Relaxed surfaces of Pd3Tl2S2 (R-3m)

Miller indices refer to the conventional cell with roughly a = 6.0 Å, c = 14.0 Å. A slab's termination, or an adsorbate's site, needn't be the most stable one. Unless it was free, the lattice is the bulk crystal's, which may come from another functional.

A (0001) slab (18 Pd, 12 S and 12 Tl atoms), relaxed in r2SCAN:
42
Lattice="5.8872 0 0 0 10.197 0 0 0 28.5395" pbc="T T F"
Tl 0 0.021 7.034
S 2.944 8.536 7.95
S 0 3.357 7.991
Pd 0 1.682 9.638
Tl 2.944 1.72 9.645
Pd 1.458 4.223 9.617
Pd 4.429 4.223 9.617
Tl 0 6.771 9.559
Pd 2.944 6.836 9.593
Pd 1.477 9.358 9.605
Pd 4.41 9.358 9.605
S 2.944 5.124 11.134
S 0 10.165 11.194
Tl 0 3.424 11.932
Tl 2.944 8.476 11.929
S 2.944 1.7 12.656
S 0 6.799 12.652
Tl 0 0 14.27
Pd 2.944 0 14.27
Pd 1.47 2.552 14.262
Pd 4.417 2.552 14.262
Pd 0 5.099 14.27
Tl 2.944 5.099 14.27
Pd 1.47 7.645 14.278
Pd 4.417 7.645 14.278
S 0 3.399 15.887
S 2.944 8.497 15.884
Tl 2.944 1.721 16.611
Tl 0 6.773 16.607
S 0 0.032 17.346
S 2.944 5.073 17.405
Pd 1.477 0.839 18.934
Pd 4.41 0.839 18.934
Pd 2.944 3.361 18.946
Pd 1.458 5.974 18.922
Pd 4.429 5.974 18.922
Pd 0 8.515 18.902
Tl 2.944 8.477 18.894
Tl 0 3.426 18.981
S 0 6.84 20.549
S 2.944 1.661 20.59
Tl 0 10.176 21.505

A (0001) slab (9 Pd, 6 S and 6 Tl atoms), relaxed in r2SCAN with the first 7 atoms held:
21
Lattice="5.8872 0 0 -2.9436 5.0985 0 0 0 27.7881" pbc="T T F"
Tl 0 3.399 11.913
S 2.944 1.7 12.665
Tl 0 0 14.27
Pd 2.944 0 14.27
Pd -1.472 2.549 14.27
Pd 1.472 2.549 14.27
S 0 3.399 15.875
Tl 0 0 7.041
S 0 3.399 7.898
Pd 0 1.702 9.564
Pd -1.47 4.247 9.564
Pd 1.47 4.247 9.564
Tl 2.944 1.7 9.655
S 0 0 11.126
Tl 2.944 1.7 16.579
S 0 0 17.324
Pd 1.489 0.86 18.872
Pd 4.398 0.86 18.872
Pd 2.944 3.379 18.872
Tl 0 3.399 19
S 2.944 1.7 20.487
